Relaxed point defects in LiNaAl3SbTe4 (P1)

Each is one defect in a periodic cell, named by the atoms that it adds and removes. Nearby atoms may have rearranged, and its site needn't be the most stable one. Unless it was free, the lattice is the bulk crystal's, which may come from another functional.

One Te vacancy (Al15Li5Na5Sb5Te19, charge +2), relaxed in r2SCAN+rVV10:
49
Lattice="-8.9147 -3.1157 6.7514 -4.3518 -8.5667 -6.7615 4.1876 -8.8989 6.8062" pbc="T T T"
Na -3.001 -9.025 -2.655
Te -2.969 -4.145 -2.14
Te -5.68 -10.055 -2.032
Al -6.751 -7.711 -1.482
Al -1.555 -13.449 -1.391
Te -4.012 -13.982 -0.676
Te -1.235 -8.108 -0.467
Li -2.727 -5.875 -0.036
Li -5.343 -11.732 0.138
Li -0.463 -17.001 0.205
Te -0.196 -12.324 0.647
Te -5.367 -6.546 0.574
Te -8.075 -12.26 0.747
Al -3.94 -15.704 1.311
Al -1.239 -9.929 1.421
Al -9.12 -9.782 1.43
Te -0.946 -4.207 1.358
Te -6.501 -16.094 1.789
Te -11.666 -10.305 1.801
Te -3.839 -10.217 1.844
Al -2.506 -2.344 2.578
Al -7.941 -14.147 2.731
Al -0.101 -14.102 2.67
Al -5.368 -8.242 2.657
Sb -4.962 -3.1 3.23
Sb -2.537 -14.843 3.36
Sb -10.45 -14.702 3.453
Sb 0.068 -8.967 3.487
Sb -7.796 -8.865 3.524
Na -1.421 -6.351 3.681
Na -6.535 -18.026 4.039
Na -3.931 -12.276 3.962
Te -6.662 -13.103 4.765
Te -4.18 -7.202 4.834
Na -8.997 -6.343 4.818
Al -4.435 -4.69 5.176
Al -7.771 -10.805 5.326
Al 0.02 -10.829 5.352
Te -4.955 -16.965 6.284
Te -2.375 -11.291 6.304
Li -3.688 -8.993 6.898
Li -6.379 -14.722 7.012
Te 1.435 -9.571 7.316
Te -6.316 -9.848 7.456
Al -2.298 -13.119 8.174
Al -7.368 -7.739 8.64
Te -4.767 -13.605 8.989
Al -6.326 -11.566 9.578
Te -4.968 -10.25 11.405

One Te vacancy (Al15Li5Na5Sb5Te19, charge -2), relaxed in r2SCAN+rVV10:
49
Lattice="-8.9147 -3.1157 6.7514 -4.3518 -8.5667 -6.7615 4.1876 -8.8989 6.8062" pbc="T T T"
Na -2.905 -9.121 -2.721
Te -5.673 -10.008 -2.056
Al -6.842 -7.726 -1.489
Al -1.501 -13.429 -1.365
Te -3.94 -13.857 -0.491
Te -1.266 -8.078 -0.446
Li -2.762 -5.811 0.112
Li -5.383 -11.504 0.324
Te -5.502 -6.522 0.472
Te -8.021 -12.304 0.664
Te -0.228 -12.245 0.745
Al -3.914 -15.711 1.377
Al -9.094 -10.019 1.417
Al -1.33 -9.805 1.531
Te -11.763 -10.291 1.767
Te -6.473 -16.082 1.916
Te -1.021 -4.529 1.869
Te -3.893 -9.943 2.092
Al -0.137 -14.093 2.722
Al -7.938 -13.974 2.682
Al -2.608 -2.583 2.69
Al -5.51 -7.795 2.929
Sb -10.375 -14.804 3.418
Sb -2.594 -14.778 3.433
Sb -7.909 -8.925 3.457
Sb 0.124 -8.801 3.499
Sb -4.883 -3.7 3.48
Na -6.437 -18.467 3.839
Na -3.913 -12.147 4.098
Na -9.152 -6.32 4.183
Na -1.672 -6.359 4.325
Te -6.682 -13.04 4.806
Te 1.157 -12.998 4.752
Al -4.702 -6.163 4.839
Al -7.777 -10.717 5.359
Al 0.119 -10.665 5.394
Te -5.058 -17.146 6.22
Te -7.086 -5.552 6.164
Te -2.288 -11.008 6.374
Li -3.661 -8.38 6.519
Li -8.745 -3.318 6.697
Li -6.399 -14.818 6.891
Te -6.283 -9.597 7.354
Te 1.548 -9.615 7.46
Al -2.185 -12.996 8.139
Al -7.362 -7.217 8.125
Te -4.809 -13.347 8.64
Al -6.296 -11.32 9.458
Te -4.966 -10.299 11.5

One Te vacancy (Al15Li5Na5Sb5Te19, charge +1, atomic moments summing to 0.3 μB), relaxed in r2SCAN+rVV10:
49
Lattice="-8.9147 -3.1157 6.7514 -4.3518 -8.5667 -6.7615 4.1876 -8.8989 6.8062" pbc="T T T"
Na -2.978 -9.049 -2.628
Te -5.694 -10.044 -2.071
Te -2.952 -4.131 -2.148
Al -1.611 -13.368 -1.493
Al -6.758 -7.709 -1.495
Te -4.036 -13.952 -0.657
Te -1.216 -8.086 -0.458
Li -2.711 -5.829 0.001
Li -5.355 -11.695 0.106
Li -0.479 -16.949 0.18
Te -0.208 -12.33 0.619
Te -5.366 -6.549 0.563
Te -8.065 -12.263 0.735
Al -3.946 -15.673 1.32
Te -0.945 -4.147 1.304
Al -1.218 -9.931 1.411
Al -9.12 -9.792 1.414
Te -6.499 -16.084 1.792
Te -11.672 -10.303 1.817
Te -3.826 -10.222 1.823
Al 1.404 -5.009 2.34
Al -2.511 -2.394 2.539
Al -5.353 -8.249 2.648
Al -7.966 -14.155 2.746
Al -0.096 -14.073 2.662
Sb -10.483 -14.683 3.324
Sb -4.982 -3.095 3.252
Sb -2.533 -14.818 3.369
Sb 0.073 -8.958 3.478
Sb -7.783 -8.889 3.508
Na -1.35 -6.299 3.605
Na -6.594 -18.034 4.026
Na -3.927 -12.241 3.983
Te -6.651 -13.117 4.765
Te -4.095 -7.209 4.784
Na -8.95 -6.393 4.928
Al -4.43 -4.71 5.174
Al -7.734 -10.812 5.342
Al 0.042 -10.811 5.353
Te -4.97 -16.971 6.264
Te -2.353 -11.287 6.325
Li -3.684 -8.98 6.891
Li -6.377 -14.72 7.041
Te 1.426 -9.543 7.327
Te -6.271 -9.861 7.406
Al -2.305 -13.13 8.195
Te -4.755 -13.637 9.048
Al -6.327 -11.55 9.503
Te -5.031 -10.211 11.371

One Te vacancy (Al15Li5Na5Sb5Te19, charge -1, atomic moments summing to 0.3 μB), relaxed in r2SCAN+rVV10:
49
Lattice="-8.9147 -3.1157 6.7514 -4.3518 -8.5667 -6.7615 4.1876 -8.8989 6.8062" pbc="T T T"
Na -2.9 -9.129 -2.735
Te -5.648 -10.02 -2.028
Al -6.786 -7.724 -1.457
Al -1.49 -13.42 -1.366
Te -3.923 -13.86 -0.493
Te -1.259 -8.086 -0.461
Li -2.742 -5.815 0.095
Li -5.356 -11.55 0.316
Te -8.001 -12.329 0.634
Te -5.465 -6.504 0.552
Te -0.213 -12.242 0.745
Al -3.9 -15.713 1.377
Al -9.049 -10.017 1.378
Al -1.272 -9.803 1.523
Te -6.498 -16.058 1.791
Te -11.701 -10.276 1.786
Te -1.053 -4.526 1.878
Te -3.847 -9.991 2.101
Al -0.116 -14.091 2.719
Al -7.945 -13.988 2.662
Al -2.59 -2.55 2.702
Al -5.426 -7.93 2.898
Sb -10.377 -14.804 3.409
Sb -2.566 -14.796 3.441
Sb -7.845 -8.945 3.451
Sb 0.115 -8.789 3.526
Sb -4.939 -3.537 3.482
Na -6.469 -18.296 3.839
Na -3.911 -12.202 4.114
Na -9.171 -6.36 4.161
Na -1.682 -6.327 4.312
Al -4.951 -6.001 4.689
Te -6.68 -13.075 4.786
Te 1.144 -12.999 4.764
Al -7.765 -10.755 5.353
Al 0.118 -10.667 5.407
Te -5.006 -17.115 6.233
Te -7.157 -5.541 6.189
Te -2.295 -11.042 6.364
Li -3.761 -8.58 6.565
Li -8.759 -3.252 6.737
Li -6.394 -14.82 6.899
Te -6.32 -9.617 7.373
Te 1.548 -9.611 7.468
Al -2.224 -12.977 8.163
Al -7.385 -7.242 8.151
Te -4.83 -13.349 8.653
Al -6.298 -11.32 9.502
Te -4.948 -10.286 11.514

One Sb vacancy (Al15Li5Na5Sb4Te20, charge +3), relaxed in r2SCAN+rVV10:
49
Lattice="-8.9147 -3.1157 6.7514 -4.3518 -8.5667 -6.7615 4.1876 -8.8989 6.8062" pbc="T T T"
Na -2.769 -8.939 -2.834
Te -2.72 -4.167 -2.298
Te -5.517 -9.839 -1.98
Al -1.587 -13.489 -1.378
Al -6.633 -7.568 -1.377
Te -3.922 -13.862 -0.333
Te -1.384 -8.061 -0.316
Al -9.704 -10.502 -0.135
Li -0.113 -0.257 -0.104
Li -5.512 -11.685 -0.008
Te -8.88 -8.029 -0.049
Li -2.681 -5.569 0.001
Te -8.117 -12.521 0.578
Te -0.076 -12.316 0.557
Te -5.344 -6.212 0.722
Al -3.893 -15.719 1.498
Te -11.776 -10.414 1.477
Al -1.204 -10.041 1.472
Te -3.83 -10.33 1.747
Te -6.519 -16.024 1.864
Te -1.296 -4.395 2.013
Al -4.412 -7.938 2.382
Al -0.025 -14.111 2.575
Al -8.157 -14.148 2.744
Al -2.628 -2.288 2.868
Na -8.779 -7.138 3.31
Sb -10.594 -14.79 3.455
Sb -2.468 -14.711 3.473
Sb 0.06 -8.992 3.53
Sb -5.104 -2.997 3.842
Na -3.86 -12.13 4.142
Na -1.226 -6.372 4.253
Na -6.715 -17.502 4.376
Te -6.702 -12.892 4.605
Te -4.004 -7.432 4.808
Al 0.296 -10.844 5.402
Al -5.155 -5.162 5.392
Te -7.653 -5.711 5.962
Al -7.813 -11.145 6.071
Te -2.121 -11.256 6.361
Li -6.315 -14.647 6.762
Li -3.629 -9.119 7.029
Te 1.471 -9.584 7.522
Te -6.428 -9.543 7.557
Al -7.655 -7.121 8.181
Al -2.345 -12.707 8.485
Te -4.868 -13.312 8.727
Al -6.407 -11.362 9.598
Te -5.023 -10.314 11.523

One Sb vacancy (Al15Li5Na5Sb4Te20, charge -3), relaxed in r2SCAN+rVV10:
49
Lattice="-8.9147 -3.1157 6.7514 -4.3518 -8.5667 -6.7615 4.1876 -8.8989 6.8062" pbc="T T T"
Na -2.932 -8.99 -2.623
Te -2.832 -4.16 -2.124
Te -5.73 -9.914 -1.983
Al -1.519 -13.437 -1.375
Al -6.768 -7.575 -1.24
Te -3.939 -13.993 -0.464
Te -1.151 -7.961 -0.482
Te -9.053 -8.014 -0.039
Li -5.428 -11.721 0.11
Li -2.743 -5.84 0.129
Te -8.115 -12.534 0.488
Te -0.106 -12.293 0.63
Te -5.388 -6.528 0.79
Al -1.201 -9.835 1.337
Al -3.908 -15.753 1.498
Te -11.671 -10.299 1.74
Te -3.766 -10.271 1.724
Al -8.635 -10.023 1.939
Te -1.117 -4.418 1.917
Te -6.454 -16.191 2.113
Al -7.987 -14.075 2.645
Al -0.052 -14.161 2.693
Al -5.891 -8.854 2.821
Al -2.647 -2.445 2.755
Sb -10.465 -14.734 3.44
Sb 0.187 -8.952 3.427
Sb -5.101 -3.197 3.449
Sb -2.54 -14.765 3.515
Na -8.789 -7.07 3.563
Na -3.906 -12.153 3.994
Na -1.384 -6.466 4.092
Te -6.803 -12.57 4.425
Na -6.456 -18.085 4.548
Al -8.002 -10.067 4.577
Te -4.117 -7.467 4.61
Al 0.224 -10.764 5.341
Al -5.104 -5.163 5.263
Te -7.586 -5.587 6.076
Te -2.204 -11.177 6.265
Li -6.352 -14.427 6.605
Li -8.871 -3.214 6.819
Li -3.709 -8.877 6.944
Te -6.389 -9.583 7.404
Te 1.51 -9.604 7.471
Al -2.235 -13.017 8.158
Al -7.406 -7.24 8.152
Te -4.829 -13.318 8.671
Al -6.296 -11.246 9.453
Te -4.997 -10.296 11.542

One Sb vacancy (Al15Li5Na5Sb4Te20, charge -1), relaxed in r2SCAN+rVV10:
49
Lattice="-8.9147 -3.1157 6.7514 -4.3518 -8.5667 -6.7615 4.1876 -8.8989 6.8062" pbc="T T T"
Na -3.035 -9.056 -2.554
Te -2.788 -4.144 -2.173
Te -5.773 -10.016 -1.932
Al -1.606 -13.435 -1.36
Al -6.729 -7.698 -1.095
Te -1.027 -7.878 -0.701
Te -3.97 -13.95 -0.289
Li -2.718 -5.839 0.064
Li -5.465 -11.701 0.232
Te -9.02 -8.147 0.194
Te -8.183 -12.458 0.653
Te -0.192 -12.283 0.658
Te -5.374 -6.54 0.926
Al -1.131 -9.703 1.248
Al -3.925 -15.806 1.585
Te -3.768 -10.054 1.69
Te -11.939 -10.402 1.753
Te -1.12 -4.394 1.821
Al -9.267 -10.258 1.924
Te -6.467 -16.28 2.174
Al -8.016 -14.199 2.703
Al -2.637 -2.435 2.707
Al -0.157 -14.109 2.778
Al -5.493 -8.551 3.167
Na -8.779 -7.005 3.345
Sb -10.527 -14.743 3.435
Sb 0.208 -8.901 3.372
Sb -5.101 -3.097 3.428
Sb -2.586 -14.864 3.658
Na -3.789 -12.15 3.8
Na -1.148 -6.323 4.076
Al -7.84 -10.409 4.215
Te -6.648 -12.786 4.435
Na -6.5 -18.066 4.693
Te -3.862 -7.243 4.836
Al 0.248 -10.736 5.293
Al -5.112 -4.997 5.282
Te -7.57 -5.629 5.955
Te -2.175 -11.218 6.177
Li -8.941 -3.291 6.574
Li -6.403 -14.556 6.734
Li -3.652 -8.96 7.01
Te -6.372 -9.532 7.259
Te 1.516 -9.582 7.44
Al -7.407 -7.225 8.087
Al -2.229 -12.965 8.154
Te -4.817 -13.263 8.607
Al -6.303 -11.199 9.322
Te -5.061 -10.249 11.446

One Sb vacancy (Al15Li5Na5Sb4Te20, charge +2, atomic moments summing to 0.4 μB), loosely relaxed in r2SCAN+rVV10:
49
Lattice="-8.9147 -3.1157 6.7514 -4.3518 -8.5667 -6.7615 4.1876 -8.8989 6.8062" pbc="T T T"
Na -2.818 -9.151 -2.697
Te -2.753 -4.07 -2.268
Te -5.619 -9.906 -2.018
Al -1.553 -13.521 -1.361
Al -6.773 -7.665 -1.385
Te -3.918 -13.863 -0.355
Te -1.358 -8.061 -0.336
Li -2.685 -5.582 -0.052
Li -5.524 -11.677 0.022
Al -10.01 -10.538 -0.007
Te -8.941 -8.089 0.051
Li -0.005 -0.174 0.054
Te -8.145 -12.435 0.646
Te -0.129 -12.347 0.641
Te -5.344 -6.297 0.595
Al -3.905 -15.711 1.496
Al -1.185 -10.013 1.483
Te -6.512 -16.08 1.846
Te -3.814 -10.296 1.777
Te -11.888 -10.361 1.858
Te -1.226 -4.417 1.901
Al -4.414 -7.895 2.376
Al -8.134 -14.178 2.672
Al -0.172 -14.08 2.743
Al -2.636 -2.36 2.753
Na -8.813 -7.061 3.33
Sb -10.537 -14.885 3.415
Sb 0.149 -8.918 3.479
Sb -2.643 -14.688 3.567
Sb -5.093 -2.975 3.626
Na -3.972 -12.062 4.189
Na -1.197 -6.323 4.189
Na -6.554 -17.619 4.343
Te -6.725 -13.038 4.651
Te -3.994 -7.3 4.781
Al 0.322 -10.734 5.388
Al -5.123 -4.98 5.359
Te -7.604 -5.625 5.973
Al -7.781 -11.227 6.083
Te -2.095 -11.197 6.272
Li -6.346 -14.741 6.84
Li -3.607 -9.073 6.924
Te -6.363 -9.568 7.498
Te 1.528 -9.535 7.497
Al -7.591 -7.146 8.114
Al -2.228 -12.775 8.327
Te -4.793 -13.29 8.621
Al -6.281 -11.353 9.586
Te -4.933 -10.33 11.568

One Sb vacancy (Al15Li5Na5Sb4Te20, charge -2, atomic moments summing to 0.4 μB), loosely relaxed in r2SCAN+rVV10:
49
Lattice="-8.9147 -3.1157 6.7514 -4.3518 -8.5667 -6.7615 4.1876 -8.8989 6.8062" pbc="T T T"
Na -2.983 -9.042 -2.513
Te -2.793 -4.157 -2.16
Te -5.759 -9.978 -1.948
Al -1.565 -13.443 -1.354
Al -6.751 -7.66 -1.139
Te -1.042 -7.887 -0.608
Te -3.959 -13.954 -0.345
Te -9.054 -8.104 0.102
Li -2.714 -5.85 0.082
Li -5.459 -11.688 0.211
Te -8.183 -12.466 0.595
Te -0.157 -12.305 0.657
Te -5.374 -6.521 0.859
Al -1.169 -9.741 1.258
Al -3.922 -15.785 1.55
Te -3.766 -10.12 1.713
Te -11.888 -10.413 1.762
Al -9.188 -10.204 1.902
Te -1.111 -4.401 1.853
Te -6.47 -16.22 2.15
Al -8.01 -14.122 2.699
Al -2.637 -2.442 2.723
Al -0.122 -14.128 2.754
Al -5.603 -8.621 3.071
Sb 0.214 -8.938 3.374
Na -8.733 -7.11 3.411
Sb -5.1 -3.134 3.424
Sb -10.503 -14.743 3.45
Sb -2.572 -14.838 3.608
Na -3.855 -12.162 3.856
Na -1.188 -6.389 4.065
Al -7.892 -10.176 4.256
Te -6.734 -12.644 4.431
Na -6.488 -18.064 4.612
Te -3.917 -7.308 4.756
Al 0.236 -10.754 5.293
Al -5.108 -5.052 5.271
Te -7.566 -5.643 5.994
Te -2.192 -11.204 6.19
Li -6.39 -14.474 6.68
Li -8.93 -3.314 6.654
Li -3.662 -8.924 6.986
Te -6.349 -9.564 7.346
Te 1.501 -9.595 7.447
Al -2.234 -12.98 8.143
Al -7.387 -7.25 8.119
Te -4.811 -13.305 8.658
Al -6.279 -11.224 9.388
Te -5.035 -10.283 11.516

One Na vacancy (Al15Li5Na4Sb5Te20, charge -1), relaxed in r2SCAN+rVV10:
49
Lattice="-8.9147 -3.1157 6.7514 -4.3518 -8.5667 -6.7615 4.1876 -8.8989 6.8062" pbc="T T T"
Na -2.893 -9.099 -2.725
Te -2.694 -4.066 -2.208
Te -5.654 -9.982 -2.031
Al -1.521 -13.477 -1.393
Al -6.72 -7.666 -1.384
Te -3.925 -13.925 -0.464
Te -1.251 -8.073 -0.457
Li -2.697 -5.752 -0.024
Li -5.42 -11.689 0.112
Te -8.12 -12.337 0.669
Te -0.179 -12.308 0.664
Te -5.355 -6.504 0.655
Al -3.867 -15.739 1.437
Al -1.25 -9.899 1.432
Al -9.117 -9.883 1.452
Te -6.473 -16.067 1.845
Te -11.722 -10.282 1.754
Te -3.86 -10.231 1.842
Te -1.116 -4.429 1.823
Al -7.99 -14.088 2.722
Al -5.388 -8.255 2.743
Al -2.618 -2.453 2.699
Al -0.036 -14.049 2.768
Sb -10.446 -14.814 3.401
Sb -5.057 -3.179 3.432
Sb -2.501 -14.778 3.477
Sb 0.123 -8.974 3.477
Sb -7.893 -8.767 3.504
Na -1.239 -6.381 4.036
Na -6.617 -18.063 4.054
Na -3.937 -12.211 4.054
Te -3.983 -7.245 4.736
Te -6.7 -13.029 4.756
Al -7.77 -10.689 5.335
Al 0.203 -10.825 5.37
Al -5.141 -4.967 5.379
Te -7.582 -5.577 6.042
Te -4.95 -17.013 6.295
Te -2.226 -11.262 6.305
Li -8.869 -3.252 6.765
Li -3.684 -8.975 6.852
Li -6.354 -14.716 6.963
Te -6.371 -9.663 7.436
Te 1.515 -9.597 7.444
Al -7.437 -7.189 8.092
Al -2.304 -13.04 8.248
Te -4.799 -13.532 8.911
Al -6.311 -11.465 9.48
Te -5.03 -10.343 11.502

One Li vacancy (Al15Li4Na5Sb5Te20, charge -1), relaxed in r2SCAN+rVV10:
49
Lattice="-8.9147 -3.1157 6.7514 -4.3518 -8.5667 -6.7615 4.1876 -8.8989 6.8062" pbc="T T T"
Na -2.892 -9.113 -2.925
Te -5.622 -9.992 -2.066
Te -2.94 -4.166 -2.075
Al -1.507 -13.571 -1.383
Al -6.7 -7.687 -1.424
Te -3.933 -13.946 -0.455
Te -1.277 -8.141 -0.538
Li -5.379 -11.684 0.082
Li -2.678 -5.851 0.076
Te -5.37 -6.508 0.648
Te -8.039 -12.325 0.676
Te -0.176 -12.33 0.661
Al -3.87 -15.813 1.404
Al -9.168 -9.905 1.415
Al -1.234 -9.925 1.395
Te -11.752 -10.275 1.6
Te -3.831 -10.249 1.838
Te -1.112 -4.431 1.821
Te -6.476 -16.117 1.862
Al -7.983 -14.117 2.706
Al -0.053 -14.118 2.699
Al -5.335 -8.262 2.711
Al -2.626 -2.426 2.657
Sb -10.415 -14.873 3.45
Sb -2.512 -14.814 3.435
Sb 0.132 -8.988 3.435
Sb -5.062 -3.143 3.441
Sb -7.789 -8.947 3.454
Na -3.898 -12.244 4.045
Na -1.248 -6.395 4.048
Na -6.74 -18.076 4.114
Na -9.072 -6.302 4.171
Te -6.671 -13.067 4.736
Te -4.022 -7.228 4.742
Al -7.763 -10.765 5.371
Al 0.18 -10.751 5.411
Al -5.103 -4.92 5.408
Te -4.922 -17.029 6.273
Te -2.242 -11.204 6.296
Te -7.481 -5.206 6.408
Li -6.4 -14.791 6.872
Li -3.712 -8.949 6.867
Te -6.405 -9.608 7.42
Te 1.595 -9.603 7.405
Al -7.432 -7.159 8.126
Al -2.25 -12.993 8.218
Te -4.84 -13.351 8.613
Al -6.326 -11.345 9.511
Te -5.085 -10.477 11.63

One Al vacancy (Al14Li5Na5Sb5Te20, charge -3), relaxed in r2SCAN+rVV10:
49
Lattice="-8.9147 -3.1157 6.7514 -4.3518 -8.5667 -6.7615 4.1876 -8.8989 6.8062" pbc="T T T"
Li -4.326 -8.576 -6.58
Na -2.817 -8.982 -2.924
Te -5.598 -9.854 -2.082
Te -2.964 -4.114 -2.133
Al -6.836 -7.576 -1.374
Al -1.548 -13.454 -1.347
Te -1.177 -8.048 -0.545
Te -3.967 -13.898 -0.418
Te -8.991 -8.151 -0.234
Li -2.671 -5.803 0.021
Li -5.546 -11.595 0.105
Te -8.144 -12.422 0.679
Te -0.158 -12.295 0.664
Te -5.311 -6.477 0.667
Al -1.187 -9.876 1.336
Al -3.942 -15.723 1.494
Te -3.76 -10.2 1.747
Te -11.71 -10.108 1.683
Te -1.148 -4.406 1.854
Te -6.488 -16.237 1.963
Al -7.974 -14.148 2.635
Al -0.184 -14.171 2.685
Al -5.402 -8.317 2.728
Al -2.631 -2.398 2.757
Sb -7.745 -9.354 3.036
Sb -10.449 -14.817 3.429
Sb 0.141 -8.938 3.432
Sb -2.647 -14.657 3.509
Sb -5.06 -3.173 3.511
Na -8.99 -6.803 3.821
Na -4.087 -12.064 4.038
Na -1.265 -6.364 4.089
Na -6.504 -18.02 4.42
Te -3.982 -7.323 4.719
Te -6.735 -13.172 4.769
Al -7.652 -10.714 5.235
Al 0.156 -10.74 5.374
Al -5.012 -5.025 5.451
Te -7.53 -5.476 6.161
Te -2.252 -11.229 6.298
Li -6.275 -14.858 6.843
Li -3.7 -8.96 6.892
Te -6.379 -9.614 7.446
Te 1.485 -9.571 7.455
Al -7.461 -7.19 8.15
Al -2.202 -13.014 8.245
Te -4.805 -13.35 8.686
Al -6.307 -11.344 9.506
Te -5.025 -10.319 11.547

One Al vacancy (Al14Li5Na5Sb5Te20, charge -2, atomic moments summing to 0.4 μB), relaxed in r2SCAN+rVV10:
49
Lattice="-8.9147 -3.1157 6.7514 -4.3518 -8.5667 -6.7615 4.1876 -8.8989 6.8062" pbc="T T T"
Li -4.345 -8.558 -6.626
Na -2.827 -9.037 -3.055
Te -5.56 -9.893 -2.092
Al -1.585 -13.516 -1.36
Al -6.745 -7.626 -1.311
Te -1.253 -8.103 -0.625
Te -3.988 -13.961 -0.383
Te -8.82 -8.239 0.018
Li -2.605 -5.792 -0.018
Li -5.522 -11.665 0.054
Te -0.197 -12.328 0.649
Te -5.234 -6.415 0.664
Te -8.101 -12.434 0.754
Al -1.214 -9.898 1.3
Al -3.971 -15.795 1.522
Te -11.731 -10.089 1.635
Te -3.8 -10.222 1.752
Te -1.153 -4.414 1.833
Te -6.49 -16.354 2.094
Al -7.981 -14.24 2.636
Al -0.234 -14.197 2.681
Al -5.265 -8.23 2.684
Al -2.622 -2.397 2.738
Sb -7.739 -8.975 3.247
Sb -10.465 -14.875 3.418
Sb 0.137 -8.95 3.371
Sb -2.679 -14.736 3.546
Sb -5.063 -3.107 3.519
Na -9.175 -6.456 3.874
Na -4.029 -12.113 4.048
Na -1.23 -6.373 4.067
Na -6.499 -18.043 4.71
Te -6.716 -13.187 4.725
Te 1.161 -13.029 4.661
Te -3.964 -7.265 4.757
Al -7.738 -10.814 5.185
Al 0.152 -10.724 5.345
Al -4.992 -4.943 5.462
Te -7.493 -5.43 6.18
Te -2.245 -11.184 6.28
Li -6.274 -14.942 6.865
Li -3.709 -8.947 6.924
Te -6.437 -9.611 7.323
Te 1.5 -9.584 7.433
Al -7.476 -7.197 8.118
Al -2.18 -12.953 8.234
Te -4.799 -13.294 8.539
Al -6.33 -11.333 9.405
Te -5.047 -10.352 11.467

One interstitial Te atom (Al15Li5Na5Sb5Te21, charge -2), loosely relaxed in r2SCAN+rVV10:
51
Lattice="-8.9147 -3.1157 6.7514 -4.3518 -8.5667 -6.7615 4.1876 -8.8989 6.8062" pbc="T T T"
Na -2.951 -9.276 -2.446
Te -5.797 -9.931 -1.891
Al -1.66 -13.411 -1.462
Al -6.774 -7.573 -1.349
Te -0.984 -8.228 -0.508
Te -4.049 -13.752 -0.418
Li -1.542 -5.564 -0.331
Te -8.231 -12.564 0.46
Li -5.6 -11.448 0.491
Te -5.228 -6.4 0.509
Te -0.142 -12.365 0.636
Li -0.362 -16.981 0.656
Al -9.062 -10.128 1.177
Al -3.998 -15.651 1.408
Al -0.936 -9.891 1.468
Te -6.576 -16.092 1.695
Te -3.495 -10.109 1.768
Te -1.285 -4.278 2.028
Te -11.532 -10.199 2.228
Al -5.178 -8.176 2.506
Al -8.079 -14.153 2.687
Sb -6.987 -10.047 2.737
Al -0.135 -14.009 2.777
Al -2.808 -2.343 2.839
Na -9.348 -7.663 3.042
Sb -10.564 -14.863 3.221
Sb -5.272 -3.019 3.439
Sb -2.598 -14.741 3.451
Sb 0.273 -8.923 3.585
Na -4.08 -12.115 3.874
Na -6.791 -17.853 4.057
Na -1.303 -6.413 4.088
Te -6.666 -13.296 4.742
Te 1.208 -12.906 4.724
Te -4.164 -7.114 4.663
Al -5.466 -4.899 5.291
Al -7.455 -10.729 5.49
Al 0.059 -10.708 5.478
Te -7.851 -8.1 5.552
Te -2.375 -11.258 6.234
Te -5.022 -16.989 6.33
Te -7.844 -4.707 6.31
Li -3.835 -8.981 6.745
Li -6.375 -14.682 7.028
Te 1.372 -9.522 7.552
Te -6.081 -10.129 7.758
Al -7.772 -6.847 7.849
Al -2.26 -13.027 8.183
Te -4.646 -13.754 9.001
Al -6.072 -11.691 9.779
Te -5.048 -10.269 11.799

One interstitial Te atom (Al15Li5Na5Sb5Te21, charge -1, atomic moments summing to 0.4 μB), loosely relaxed in r2SCAN+rVV10:
51
Lattice="-8.9147 -3.1157 6.7514 -4.3518 -8.5667 -6.7615 4.1876 -8.8989 6.8062" pbc="T T T"
Na -2.942 -9.273 -2.534
Te -5.765 -9.94 -1.928
Al -1.533 -13.433 -1.396
Al -6.772 -7.598 -1.343
Te -1.099 -8.215 -0.49
Te -3.939 -13.83 -0.426
Li -1.564 -5.547 -0.408
Li -5.463 -11.58 0.299
Te -8.133 -12.499 0.534
Te -5.269 -6.391 0.534
Li -0.314 -17.177 0.573
Te -0.104 -12.335 0.69
Al -9.139 -10.086 1.141
Al -3.968 -15.688 1.43
Al -1.009 -9.895 1.476
Te -6.556 -16.039 1.753
Te -3.577 -10.175 1.761
Te -1.154 -4.386 1.978
Te -11.593 -10.196 2.17
Al -5.144 -8.171 2.499
Al -8.056 -14.108 2.763
Al -0.176 -14.004 2.804
Sb -7.11 -9.901 2.785
Na -9.632 -7.476 2.842
Al -2.688 -2.424 2.776
Sb -10.513 -14.886 3.303
Sb -2.618 -14.756 3.478
Sb -5.144 -3.101 3.452
Sb 0.169 -8.874 3.586
Na -4.017 -12.121 3.946
Na -6.701 -17.96 3.992
Na -1.347 -6.357 4.163
Te -4.142 -7.212 4.714
Te -6.656 -13.169 4.797
Te 1.108 -12.893 4.776
Te -7.972 -8.061 5.22
Al -5.316 -4.939 5.336
Al -7.606 -10.71 5.494
Al 0.006 -10.663 5.488
Te -5.049 -16.947 6.301
Te -2.411 -11.202 6.323
Te -7.641 -4.944 6.464
Li -3.838 -8.937 6.859
Li -6.376 -14.623 6.991
Te 1.4 -9.553 7.534
Te -6.283 -9.86 7.758
Al -7.528 -7.244 7.893
Al -2.278 -13.009 8.232
Te -4.753 -13.547 8.958
Al -6.199 -11.513 9.796
Te -4.963 -10.319 11.794
